Relaxed structures: Cmcm La3TaO7(001) on Fm-3m Rb2O(110)

3 cells of La3TaO7(001) on 4 of Rb2O(110), with [1-10] along [001]; the film is strained by +2.8% and −2.0% in the plane and +0.4% along its normal. The learned potential PET-MAD placed the film on the substrate, for up to three pairs of terminations. DFT then relaxed up to 6 Å on each side of the interface, with the rest of the substrate held and the rest of the film rigid, and the same atoms of each slab alone.

The interface (45 La, 137 O, 64 Rb and 15 Ta atoms), relaxed in r2SCAN+rVV10:
261
Lattice="0 6.7058 0 -18.9668 0 0 0 0 50.4" pbc="T T F"
Rb -18.962 1.752 6.674
Rb -14.221 1.752 6.674
Rb -9.479 1.752 6.674
Rb -4.737 1.752 6.674
Rb -14.229 4.96 6.675
Rb -9.487 4.96 6.675
Rb -4.745 4.96 6.675
Rb -0.004 4.96 6.675
O -16.605 3.351 7.039
O -11.863 3.351 7.039
O -7.122 3.351 7.039
O -2.38 3.351 7.039
O -14.231 0 8.987
O -9.489 0 8.987
O -4.747 0 8.987
O -0.006 0 8.987
Rb -16.596 1.66 9.175
Rb -11.854 1.66 9.175
Rb -7.112 1.66 9.175
Rb -2.371 1.66 9.175
Rb -16.599 5.045 9.17
Rb -11.857 5.045 9.17
Rb -7.115 5.045 9.17
Rb -2.374 5.045 9.17
Rb -14.225 1.676 11.549
Rb -9.483 1.676 11.549
Rb -4.742 1.676 11.549
Rb 0 1.676 11.549
O -16.596 3.353 11.549
O -11.854 3.353 11.549
O -7.113 3.353 11.549
O -2.371 3.353 11.549
Rb -14.225 5.029 11.549
Rb -9.483 5.029 11.549
Rb -4.742 5.029 11.549
Rb 0 5.029 11.549
O -14.225 0 13.92
O -9.483 0 13.92
O -4.742 0 13.92
O 0 0 13.92
Rb -16.596 1.676 13.92
Rb -11.854 1.676 13.92
Rb -7.113 1.676 13.92
Rb -2.371 1.676 13.92
Rb -16.596 5.029 13.92
Rb -11.854 5.029 13.92
Rb -7.113 5.029 13.92
Rb -2.371 5.029 13.92
Rb -14.225 1.676 16.291
Rb -9.483 1.676 16.291
Rb -4.742 1.676 16.291
Rb 0 1.676 16.291
O -16.596 3.353 16.291
O -11.854 3.353 16.291
O -7.113 3.353 16.291
O -2.371 3.353 16.291
Rb -14.225 5.029 16.291
Rb -9.483 5.029 16.291
Rb -4.742 5.029 16.291
Rb 0 5.029 16.291
O -14.225 0 18.662
O -9.483 0 18.662
O -4.742 0 18.662
O 0 0 18.662
Rb -16.596 1.676 18.662
Rb -11.854 1.676 18.662
Rb -7.113 1.676 18.662
Rb -2.371 1.676 18.662
Rb -16.596 5.029 18.662
Rb -11.854 5.029 18.662
Rb -7.113 5.029 18.662
Rb -2.371 5.029 18.662
O -7.379 3.441 20.786
Rb -18.841 1.847 20.906
Rb -9.49 1.836 20.886
O -11.81 3.522 20.95
Rb -14.194 5.141 20.878
O -16.535 3.445 20.989
O -2.222 3.436 21.03
Rb -5.038 4.938 21.142
Rb -9.697 5.251 21.082
Rb -0.237 5.228 21.221
Rb -13.922 1.938 21.564
Rb -4.12 1.795 21.774
Rb -7.889 3.948 23.315
Rb -16.685 4.796 23.308
Rb -3.009 5.087 23.947
Rb -0.723 2.364 23.983
Rb -12.591 5.38 24.037
O -18.864 6.355 23.963
Rb -10.649 2.233 24.055
O -9.473 6.204 24.141
O -13.324 1.331 24.238
O -5.656 4.8 24.248
Rb -6.561 0.645 24.252
Rb -16.186 1.183 24.311
O -3.21 1.32 24.32
O -17.51 3.409 25.492
O -8.653 3.978 25.989
Ta -9.578 5.908 26.005
O -11.149 4.691 26.065
O -16.424 5.811 26.113
Ta -3.285 1.235 26.172
O -5.108 1.941 26.234
O -14.129 4.244 26.196
La -18.881 6.087 26.178
La -6.363 4.124 26.292
O -10.535 0.896 26.367
O -1.401 1.641 26.445
La -13.074 1.942 26.364
Ta -15.993 3.902 26.525
O -3.394 6.124 26.452
O -7.744 6.447 26.521
O -15.489 2.033 26.763
La -9.585 2.769 27.879
O -0.902 4.756 27.944
La -12.395 5.084 28.086
O -13.467 0.448 28.158
O -18.128 0.471 28.151
La -6.182 0.643 28.167
O -3.459 1.989 28.201
La -18.888 2.651 28.232
O -7.283 2.652 28.245
O -9.943 5.674 28.186
La -15.807 0.159 28.324
O -16.648 4.172 28.257
O -5.493 5.03 28.318
O -11.921 2.851 28.407
La -3.213 4.587 28.358
O -14.314 4.561 29.773
O -1.242 1.747 29.943
O -15.732 2.017 29.899
O -2.88 6.332 29.898
O -7.675 6.361 29.906
O -9.131 4.05 30.04
Ta -9.621 6.031 30.037
O -10.036 1.245 30.14
Ta -3.288 1.59 30.112
La -12.516 1.446 30.172
Ta -16.076 3.907 30.234
La -6.689 3.955 30.153
La -0.143 6.078 30.173
O -5.203 1.288 30.335
O -18.05 3.63 30.385
O -11.601 5.765 30.375
O -16.584 5.862 30.445
O -3.428 3.513 30.467
O -13.778 0.545 32.099
La -6.898 0.49 32.099
O -18.444 0.647 32.099
La -16.102 0.881 32.097
O -2.944 1.334 32.098
La -0.576 2.725 32.099
O -7.456 2.78 32.099
O -12.122 2.883 32.099
La -9.78 3.117 32.097
O -15.589 3.569 32.098
La -13.22 4.96 32.099
O -1.134 5.015 32.099
O -5.8 5.118 32.099
La -3.458 5.352 32.097
O -9.266 5.805 32.098
O -10.005 1.311 33.795
O -5.278 1.319 33.798
O -3.682 3.546 33.795
O -17.923 3.554 33.798
O -16.327 5.781 33.795
O -11.601 5.789 33.798
La -12.808 1.611 34.045
Ta -3.323 1.607 34.042
Ta -15.967 3.842 34.042
La -6.486 3.846 34.045
Ta -9.645 6.077 34.042
La -0.163 6.081 34.045
O -15.612 1.906 34.293
O -1.368 1.897 34.291
O -14.012 4.132 34.291
O -9.29 4.141 34.293
O -7.69 6.368 34.291
O -2.967 6.376 34.293
La -15.833 0.096 35.989
O -13.492 0.337 35.988
O -18.155 0.438 35.989
La -6.064 0.494 35.99
O -3.702 1.879 35.988
La -9.511 2.331 35.989
O -7.17 2.572 35.988
La -18.709 2.73 35.99
O -11.832 2.674 35.989
O -16.346 4.114 35.988
La -3.188 4.566 35.989
O -0.847 4.808 35.988
O -5.51 4.909 35.989
La -12.387 4.965 35.99
O -10.024 6.35 35.988
O -15.616 1.906 37.679
O -1.368 1.899 37.685
O -14.013 4.134 37.685
O -9.294 4.142 37.679
O -7.69 6.369 37.685
O -2.971 6.377 37.679
La -12.806 1.609 37.933
Ta -3.322 1.609 37.932
Ta -15.966 3.844 37.932
La -6.484 3.844 37.933
Ta -9.644 6.079 37.932
La -0.162 6.079 37.933
O -10.005 1.312 38.184
O -5.28 1.324 38.18
O -3.682 3.547 38.184
O -17.924 3.56 38.18
O -16.327 5.782 38.184
O -11.602 5.795 38.18
La -6.921 0.512 39.838
La -16.132 0.894 39.84
La -0.599 2.748 39.838
La -9.81 3.129 39.84
La -13.243 4.983 39.838
La -3.488 5.365 39.84
O -13.79 0.562 39.867
O -18.467 0.651 39.864
O -2.909 1.309 39.862
O -7.467 2.797 39.867
O -12.145 2.886 39.864
O -15.553 3.545 39.862
O -1.145 5.032 39.867
O -5.822 5.121 39.864
O -9.231 5.78 39.862
O -5.188 1.172 41.501
O -9.848 1.28 41.504
O -17.832 3.407 41.501
O -3.525 3.516 41.504
O -11.51 5.642 41.501
O -16.17 5.751 41.504
Ta -3.276 1.575 41.853
La -13.008 1.752 41.882
Ta -15.921 3.811 41.853
La -6.686 3.987 41.882
Ta -9.598 6.046 41.853
La -0.363 6.222 41.882
O -1.3 1.843 42.082
O -15.514 1.861 42.086
O -13.944 4.078 42.082
O -9.191 4.096 42.086
O -7.622 6.313 42.082
O -2.869 6.331 42.086
O -13.649 0.162 43.597
O -18.044 0.65 43.594
La -5.949 0.632 43.602
La -9.597 2.176 43.605
O -7.327 2.397 43.597
La -18.594 2.867 43.602
O -11.721 2.885 43.594
La -3.275 4.411 43.605
O -1.005 4.632 43.597
La -12.272 5.103 43.602
O -5.399 5.12 43.594
La -15.92 6.646 43.605
O -3.769 1.925 43.69
O -16.413 4.16 43.69
O -10.091 6.395 43.69

The strained slab of Cmcm La3TaO7(001) alone (45 La, 105 O and 15 Ta atoms), relaxed in r2SCAN+rVV10:
165
Lattice="0 6.7058 0 -18.9668 0 0 0 0 32" pbc="T T F"
O -4.878 2.489 6.96
O -17.936 3.581 7.298
O -10.366 1.163 7.382
O -15.409 2.013 7.382
O -11.379 5.256 7.399
O -1.593 0.871 7.569
La -12.919 2.102 7.64
La -6.735 4.109 7.693
La -18.889 5.894 7.665
Ta -3.396 1.719 7.789
Ta -16.073 3.779 7.849
O -9.003 4.16 7.807
O -16.457 5.695 7.761
Ta -9.737 6.094 7.772
O -7.756 6.438 7.785
O -2.32 3.372 7.927
O -14.139 4.16 8.006
O -4.145 6.659 8.115
La -0.336 2.617 9.093
O -13.513 0.646 9.329
La -15.889 0.638 9.407
La -6.155 0.561 9.449
La -9.584 2.477 9.405
O -18.226 0.559 9.452
O -7.236 2.641 9.45
O -11.91 2.878 9.531
La -3.293 4.851 9.489
La -12.546 5.172 9.49
O -3.921 2.122 9.592
O -16.53 3.364 9.602
O -5.695 4.929 9.579
O -0.787 4.941 9.565
O -10.129 6.371 9.579
O -1.541 2.153 11.178
O -9.388 4.247 11.237
O -14.132 4.362 11.224
O -7.803 6.554 11.221
O -3.124 6.55 11.203
O -15.391 1.947 11.412
La -12.765 1.655 11.51
Ta -3.415 1.754 11.524
La -6.427 3.81 11.504
Ta -16.016 3.871 11.518
O -16.44 5.823 11.455
La -18.936 5.981 11.484
Ta -9.69 6.169 11.536
O -10.113 1.423 11.69
O -5.398 1.473 11.739
O -3.837 3.707 11.744
O -11.696 5.954 11.738
O -17.926 3.643 11.866
O -13.803 0.617 13.435
La -6.923 0.562 13.435
O -18.469 0.72 13.435
La -16.127 0.954 13.433
O -2.969 1.406 13.434
La -0.601 2.797 13.435
O -7.481 2.852 13.435
O -12.147 2.955 13.435
La -9.805 3.189 13.433
O -15.614 3.641 13.434
La -13.245 5.032 13.435
O -1.159 5.087 13.435
O -5.825 5.19 13.435
La -3.482 5.424 13.433
O -9.291 5.877 13.434
O -10.03 1.383 15.131
O -5.303 1.391 15.134
O -17.948 3.626 15.134
O -3.707 3.618 15.131
O -16.352 5.854 15.131
O -11.626 5.861 15.134
La -12.833 1.683 15.381
Ta -3.348 1.679 15.379
Ta -15.992 3.914 15.379
La -6.511 3.918 15.381
Ta -9.67 6.15 15.379
La -0.188 6.153 15.381
O -15.637 1.978 15.629
O -1.393 1.969 15.627
O -14.037 4.205 15.627
O -9.315 4.213 15.629
O -7.715 6.44 15.627
O -2.992 6.448 15.629
La -15.858 0.168 17.325
O -13.517 0.409 17.324
O -18.18 0.511 17.326
La -6.089 0.566 17.326
O -3.727 1.951 17.324
La -9.536 2.403 17.325
O -7.195 2.644 17.324
O -11.857 2.746 17.326
La -18.734 2.802 17.326
O -16.371 4.186 17.324
La -3.213 4.638 17.325
O -0.872 4.88 17.324
La -12.412 5.037 17.326
O -5.535 4.981 17.326
O -10.049 6.422 17.324
O -15.641 1.978 19.015
O -1.393 1.971 19.021
O -14.038 4.206 19.021
O -9.319 4.214 19.015
O -7.715 6.441 19.021
O -2.996 6.449 19.015
La -12.831 1.681 19.269
Ta -3.347 1.681 19.269
Ta -15.991 3.916 19.269
La -6.509 3.916 19.269
Ta -9.669 6.151 19.269
La -0.186 6.151 19.269
O -10.03 1.384 19.52
O -5.304 1.396 19.516
O -17.949 3.632 19.516
O -3.707 3.619 19.52
O -16.352 5.854 19.52
O -11.627 5.867 19.516
O -13.815 0.634 21.203
La -6.946 0.585 21.174
O -18.492 0.723 21.201
La -16.157 0.966 21.176
O -2.934 1.381 21.198
La -0.624 2.82 21.174
O -7.492 2.869 21.203
O -12.17 2.958 21.201
La -9.835 3.201 21.176
O -15.578 3.617 21.198
La -13.268 5.055 21.174
O -1.17 5.104 21.203
O -5.847 5.193 21.201
La -3.513 5.437 21.176
O -9.256 5.852 21.198
O -5.213 1.244 22.837
O -9.873 1.353 22.841
O -17.857 3.479 22.837
O -3.55 3.588 22.841
O -11.535 5.714 22.837
O -16.195 5.823 22.841
Ta -3.301 1.647 23.189
La -13.033 1.824 23.218
Ta -15.945 3.883 23.189
La -6.711 4.059 23.218
Ta -9.623 6.118 23.189
La -0.388 6.294 23.218
O -15.539 1.933 23.422
O -1.325 1.915 23.418
O -13.969 4.15 23.418
O -9.216 4.168 23.422
O -7.647 6.386 23.418
O -2.894 6.404 23.422
La -15.945 0.013 24.941
O -13.674 0.234 24.933
O -18.069 0.722 24.931
La -5.974 0.704 24.938
La -9.622 2.248 24.941
O -7.352 2.469 24.933
La -18.619 2.939 24.938
O -11.746 2.957 24.931
La -3.3 4.483 24.941
O -1.03 4.704 24.933
La -12.297 5.175 24.938
O -5.424 5.192 24.931
O -3.794 1.997 25.027
O -16.438 4.232 25.027
O -10.116 6.467 25.027

The interface (45 La, 137 O, 64 Rb and 15 Ta atoms), relaxed in r2SCAN+rVV10:
261
Lattice="0 6.7058 0 -18.9668 0 0 0 0 50.4" pbc="T T F"
Rb -18.962 1.752 6.753
Rb -14.221 1.752 6.753
Rb -9.479 1.752 6.753
Rb -4.737 1.752 6.753
Rb -14.229 4.96 6.754
Rb -9.487 4.96 6.754
Rb -4.745 4.96 6.754
Rb -0.004 4.96 6.754
O -16.605 3.351 7.118
O -11.863 3.351 7.118
O -7.122 3.351 7.118
O -2.38 3.351 7.118
O -14.231 0 9.066
O -9.489 0 9.066
O -4.747 0 9.066
O -0.006 0 9.066
Rb -16.599 5.045 9.249
Rb -11.857 5.045 9.249
Rb -7.115 5.045 9.249
Rb -2.374 5.045 9.249
Rb -16.596 1.66 9.254
Rb -11.854 1.66 9.254
Rb -7.112 1.66 9.254
Rb -2.371 1.66 9.254
Rb -14.225 1.676 11.628
Rb -9.483 1.676 11.628
Rb -4.742 1.676 11.628
Rb 0 1.676 11.628
O -16.596 3.353 11.628
O -11.854 3.353 11.628
O -7.113 3.353 11.628
O -2.371 3.353 11.628
Rb -14.225 5.029 11.628
Rb -9.483 5.029 11.628
Rb -4.742 5.029 11.628
Rb 0 5.029 11.628
O -14.225 0 13.999
O -9.483 0 13.999
O -4.742 0 13.999
O 0 0 13.999
Rb -16.596 1.676 13.999
Rb -11.854 1.676 13.999
Rb -7.113 1.676 13.999
Rb -2.371 1.676 13.999
Rb -16.596 5.029 13.999
Rb -11.854 5.029 13.999
Rb -7.113 5.029 13.999
Rb -2.371 5.029 13.999
Rb -14.225 1.676 16.37
Rb -9.483 1.676 16.37
Rb -4.742 1.676 16.37
Rb 0 1.676 16.37
O -16.596 3.353 16.37
O -11.854 3.353 16.37
O -7.113 3.353 16.37
O -2.371 3.353 16.37
Rb -14.225 5.029 16.37
Rb -9.483 5.029 16.37
Rb -4.742 5.029 16.37
Rb 0 5.029 16.37
O -14.225 0 18.74
O -9.483 0 18.74
O -4.742 0 18.74
O 0 0 18.74
Rb -16.596 1.676 18.74
Rb -11.854 1.676 18.74
Rb -7.113 1.676 18.74
Rb -2.371 1.676 18.74
Rb -16.596 5.029 18.74
Rb -11.854 5.029 18.74
Rb -7.113 5.029 18.74
Rb -2.371 5.029 18.74
Rb -9.496 1.802 20.864
Rb -18.884 1.541 21.007
Rb -4.727 5.035 21.007
Rb -4.772 1.69 21.146
O -2.442 3.157 21.122
O -16.713 3.339 21.114
O -7.119 3.348 21.076
O -11.798 3.442 21.079
Rb -14.14 5.232 21.116
Rb -9.548 5.071 21.26
Rb -0.119 4.827 21.393
Rb -14.242 1.928 21.469
Rb -7.288 1.433 23.322
Rb -2.284 1.236 23.397
O -4.834 0.033 23.535
O -13.589 0.284 23.546
Rb -11.056 1.746 23.62
Rb -6.956 4.892 23.575
Rb -16.303 5.94 23.719
O -0.297 6.249 23.73
O -9.416 6.303 23.712
Rb -12.095 4.768 23.815
Rb -3.392 4.273 23.86
Rb -18.099 1.945 24.284
O -5.425 2.976 25.224
O -9.484 3.449 25.603
La -4.598 0.704 25.715
La -13.63 0.61 25.796
O -15.899 1.261 25.831
O -1.158 2.811 25.795
La -0.708 5.375 25.835
La -9.679 5.871 25.919
O -7.182 0.468 25.981
O -14.026 4.836 25.981
O -3.028 5.736 26.027
O -11.311 0.796 26.063
O -17.368 5.309 26.134
La -7.382 2.928 26.319
La -16.045 3.497 26.342
O -0.45 0.411 27.516
O -13.195 2.627 27.515
Ta -0.985 2.339 27.645
O -17.89 2.583 27.621
O -11.516 4.831 27.584
O -7.683 4.857 27.628
La -10.765 2.396 27.714
O -5.247 6.353 27.726
La -16.891 0.227 27.834
Ta -7.204 0.034 27.917
O -2.914 2.007 27.9
La -3.735 4.457 27.929
Ta -13.456 4.633 27.861
O -9.103 0.48 27.997
O -1.272 4.239 28.139
O -13.917 6.49 28.135
O -6.679 1.928 28.312
O -15.346 4.103 28.366
La -4.482 1.184 29.732
O -11.426 1.246 29.792
O -16.073 1.367 29.812
La -13.748 1.636 29.785
O -0.591 2.025 29.771
La -17.223 3.441 29.843
O -4.94 3.512 29.826
O -9.672 3.59 29.773
O -13.032 4.293 29.808
O -17.689 5.743 29.788
La -10.76 5.693 29.817
O -3.317 5.839 29.807
La -1.012 6.136 29.811
O -6.898 6.376 29.836
La -7.326 3.779 29.883
O -7.587 2.02 31.487
O -2.86 2.028 31.491
O -15.505 4.263 31.491
O -1.264 4.255 31.487
O -13.909 6.49 31.487
O -9.183 6.498 31.491
La -16.712 0.084 31.738
Ta -7.227 0.081 31.735
La -10.39 2.32 31.738
Ta -0.905 2.316 31.735
Ta -13.549 4.551 31.735
La -4.068 4.555 31.738
O -5.272 0.371 31.984
O -0.549 0.379 31.986
O -17.917 2.606 31.984
O -13.194 2.615 31.986
O -11.594 4.841 31.984
O -6.872 4.85 31.986
O -7.606 0.353 33.681
La -13.415 0.805 33.681
O -11.074 1.046 33.681
O -15.737 1.147 33.682
La -3.646 1.203 33.683
O -1.284 2.588 33.681
La -7.093 3.04 33.681
O -4.752 3.281 33.681
La -16.291 3.439 33.683
O -9.414 3.383 33.682
O -13.928 4.823 33.681
La -0.77 5.275 33.681
O -17.396 5.517 33.681
O -3.092 5.618 33.682
La -9.969 5.674 33.683
O -5.272 0.372 35.378
O -0.553 0.38 35.372
O -17.917 2.608 35.378
O -13.198 2.615 35.372
O -11.595 4.843 35.378
O -6.876 4.851 35.372
La -16.71 0.082 35.625
Ta -7.226 0.083 35.625
La -10.388 2.318 35.625
Ta -0.904 2.318 35.625
Ta -13.548 4.553 35.625
La -4.066 4.553 35.625
O -7.587 2.021 35.877
O -2.862 2.033 35.873
O -15.506 4.269 35.873
O -1.264 4.256 35.877
O -13.909 6.491 35.877
O -9.184 6.504 35.873
La -4.48 1.199 37.571
O -11.36 1.254 37.571
O -16.026 1.357 37.571
La -13.684 1.591 37.569
O -0.526 2.043 37.57
La -17.124 3.434 37.571
O -5.038 3.489 37.571
O -9.704 3.592 37.571
La -7.362 3.826 37.569
O -13.171 4.278 37.57
O -17.682 5.724 37.571
La -10.802 5.669 37.571
O -3.382 5.827 37.571
La -1.039 6.061 37.569
O -6.848 6.514 37.57
O -7.712 2.067 39.272
O -2.937 2.114 39.274
O -15.581 4.349 39.274
O -1.389 4.302 39.272
O -14.034 6.537 39.272
O -9.259 6.584 39.274
Ta -7.252 0.099 39.465
La -10.236 2.212 39.494
Ta -0.93 2.334 39.465
La -3.914 4.447 39.494
Ta -13.574 4.57 39.465
La -16.558 6.682 39.494
O -0.68 0.433 39.772
O -5.374 0.5 39.772
O -18.019 2.735 39.772
O -13.324 2.668 39.772
O -7.002 4.903 39.772
O -11.697 4.97 39.772
O -7.655 0.392 41.412
O -1.333 2.627 41.412
O -13.977 4.862 41.412
O -11.111 1.121 41.517
O -15.823 1.157 41.524
O -9.501 3.392 41.524
O -4.789 3.357 41.517
O -17.433 5.592 41.517
O -3.179 5.627 41.524
La -13.481 0.892 41.584
La -3.754 1.235 41.597
La -7.159 3.127 41.584
La -16.398 3.47 41.597
La -0.837 5.363 41.584
La -10.076 5.706 41.597
Ta -7.226 0.089 43.211
O -5.186 0.195 43.176
O -0.348 0.364 43.166
Ta -0.903 2.325 43.211
O -17.831 2.43 43.176
O -12.992 2.599 43.166
Ta -13.548 4.56 43.211
O -11.509 4.666 43.176
O -6.67 4.834 43.166
La -17.001 0.272 43.309
La -10.679 2.508 43.309
La -4.356 4.743 43.309
O -7.365 1.911 43.642
O -2.684 1.903 43.643
O -15.329 4.138 43.643
O -1.043 4.146 43.642
O -13.687 6.381 43.642
O -9.007 6.373 43.643

The strained slab of Cmcm La3TaO7(001) alone (45 La, 105 O and 15 Ta atoms), relaxed in r2SCAN+rVV10:
165
Lattice="0 6.7058 0 -18.9668 0 0 0 0 30.72" pbc="T T F"
O -7.687 0.406 6.531
O -1.364 2.641 6.532
O -14.008 4.876 6.532
La -13.492 0.627 6.629
O -11.226 0.877 6.595
La -3.509 1.336 6.63
O -15.633 1.351 6.597
La -7.17 2.862 6.628
O -4.904 3.114 6.595
La -16.153 3.57 6.63
O -9.311 3.586 6.595
La -0.848 5.098 6.628
O -17.549 5.348 6.595
La -9.831 5.805 6.629
O -2.989 5.823 6.598
O -5.208 0.321 8.126
O -0.455 0.333 8.124
O -17.851 2.554 8.127
O -13.1 2.567 8.124
O -11.528 4.787 8.126
O -6.779 4.804 8.124
La -16.916 0.226 8.328
La -10.592 2.46 8.328
La -4.273 4.698 8.328
Ta -7.183 0.049 8.367
Ta -0.859 2.284 8.367
Ta -13.502 4.519 8.367
O -2.763 1.876 8.735
O -7.432 1.98 8.734
O -15.408 4.113 8.734
O -1.104 4.215 8.734
O -9.087 6.347 8.734
O -13.747 6.45 8.735
O -11.372 1.268 10.338
O -16.047 1.36 10.337
O -5.051 3.503 10.337
O -9.725 3.595 10.338
O -17.695 5.738 10.338
O -3.403 5.83 10.337
La -4.51 1.218 10.376
La -13.714 1.611 10.372
O -0.478 2.012 10.354
La -17.155 3.453 10.376
La -7.392 3.846 10.373
O -13.123 4.247 10.354
La -10.834 5.688 10.375
La -1.07 6.081 10.372
O -6.801 6.483 10.354
O -7.585 2.018 12.037
O -2.859 2.026 12.041
O -15.503 4.261 12.041
O -1.262 4.253 12.037
O -13.907 6.488 12.037
O -9.181 6.496 12.041
La -16.71 0.082 12.288
Ta -7.225 0.079 12.285
La -10.388 2.317 12.288
Ta -0.903 2.314 12.285
Ta -13.547 4.549 12.285
La -4.066 4.553 12.288
O -5.27 0.369 12.534
O -0.547 0.377 12.536
O -17.915 2.604 12.534
O -13.192 2.612 12.536
O -11.593 4.839 12.534
O -6.87 4.848 12.536
O -7.604 0.351 14.231
La -13.413 0.803 14.231
O -11.072 1.044 14.231
O -15.735 1.145 14.232
La -3.645 1.201 14.233
O -1.282 2.586 14.231
La -7.091 3.038 14.231
O -4.75 3.279 14.231
La -16.289 3.437 14.233
O -9.413 3.381 14.232
O -13.927 4.821 14.231
La -0.769 5.273 14.231
O -17.394 5.515 14.231
O -3.09 5.616 14.232
La -9.967 5.672 14.233
O -5.271 0.37 15.928
O -0.551 0.378 15.922
O -17.915 2.606 15.928
O -13.196 2.613 15.922
O -11.593 4.841 15.928
O -6.874 4.849 15.922
La -16.708 0.08 16.175
Ta -7.224 0.081 16.175
La -10.386 2.316 16.175
Ta -0.902 2.316 16.175
Ta -13.547 4.551 16.175
La -4.064 4.551 16.175
O -7.585 2.019 16.427
O -2.86 2.031 16.423
O -15.504 4.266 16.423
O -1.262 4.254 16.427
O -13.907 6.489 16.427
O -9.182 6.502 16.423
La -4.478 1.196 18.121
O -11.358 1.252 18.121
O -16.024 1.354 18.12
La -13.682 1.588 18.119
O -0.524 2.041 18.12
La -17.123 3.432 18.121
O -5.036 3.487 18.121
O -9.702 3.59 18.12
La -7.36 3.824 18.119
O -13.169 4.276 18.12
O -17.68 5.722 18.121
La -10.8 5.667 18.121
O -3.38 5.825 18.12
La -1.038 6.059 18.119
O -6.846 6.511 18.12
O -7.71 2.065 19.822
O -2.935 2.112 19.824
O -15.579 4.347 19.824
O -1.387 4.3 19.822
O -14.032 6.535 19.822
O -9.257 6.582 19.824
Ta -7.25 0.097 20.015
La -10.234 2.209 20.044
Ta -0.928 2.332 20.015
La -3.912 4.445 20.044
Ta -13.573 4.568 20.015
La -16.556 6.68 20.044
O -0.678 0.431 20.322
O -5.372 0.498 20.322
O -18.017 2.733 20.322
O -13.322 2.666 20.322
O -7 4.901 20.322
O -11.695 4.968 20.322
O -7.653 0.39 21.962
O -1.331 2.625 21.962
O -13.976 4.86 21.962
La -13.48 0.89 22.134
O -11.109 1.119 22.067
O -15.821 1.155 22.074
La -3.752 1.233 22.147
La -7.157 3.125 22.134
O -9.499 3.39 22.074
O -4.787 3.355 22.067
La -16.396 3.468 22.147
La -0.835 5.361 22.134
O -17.431 5.59 22.067
O -3.177 5.625 22.074
La -10.074 5.704 22.147
O -5.184 0.193 23.726
O -0.346 0.362 23.715
O -17.829 2.428 23.726
O -12.99 2.597 23.715
O -11.507 4.663 23.726
O -6.668 4.832 23.715
Ta -7.224 0.087 23.761
Ta -0.901 2.323 23.761
Ta -13.546 4.558 23.761
La -16.999 0.27 23.859
La -10.677 2.506 23.859
La -4.355 4.741 23.859
O -7.363 1.909 24.192
O -2.683 1.901 24.193
O -15.327 4.136 24.193
O -1.041 4.144 24.192
O -13.685 6.379 24.192
O -9.005 6.371 24.193
